Relaxed surfaces of Y7Bi4 (C2/m)

Miller indices refer to the conventional cell with roughly a = 18.3 Å, b = 4.4 Å, c = 17.3 Å, beta = 105.4°. A slab's termination, or an adsorbate's site, needn't be the most stable one. Unless it was free, the lattice is the bulk crystal's, which may come from another functional.

A (101) slab (16 Bi and 28 Y atoms, net moment 13.4 μB), relaxed in r2SCAN+rVV10:
44
Lattice="4.3475 0 0 0 28.3918 0 0 0 26.9091" pbc="T T F"
Bi 0 14.434 7.721
Bi 0 27.405 7.787
Y 2.174 1.145 8.374
Y 2.174 12.535 8.845
Y 2.174 16.258 9.042
Y 2.174 25.896 9.467
Bi 0 2.997 9.681
Y 2.174 19.626 10.463
Y 2.174 8.598 10.595
Bi 0 10.914 10.607
Y 0 22.565 10.571
Y 0 5.805 10.767
Y 0 0.071 10.903
Y 0 14.245 10.984
Bi 0 17.442 11.177
Bi 0 25.488 11.747
Y 2.174 2.859 12.101
Y 2.174 12.013 12.684
Bi 2.174 21.761 12.78
Bi 2.174 6.15 13.002
Y 2.174 16.226 13.245
Y 0 8.698 13.369
Y 2.174 27.038 13.54
Y 0 19.51 13.664
Bi 0 1.194 13.907
Bi 0 13.974 14.129
Y 0 23.722 14.225
Y 0 4.485 14.808
Bi 2.174 10.248 15.162
Bi 2.174 18.293 15.732
Y 2.174 21.49 15.925
Y 2.174 7.273 16.006
Y 2.174 1.539 16.142
Y 2.174 13.171 16.338
Bi 2.174 24.821 16.303
Y 0 27.137 16.314
Y 0 16.11 16.446
Bi 2.174 4.346 17.228
Y 0 9.839 17.443
Y 0 19.477 17.867
Y 0 23.2 18.064
Y 0 6.199 18.535
Bi 2.174 8.33 19.122
Bi 2.174 21.302 19.189
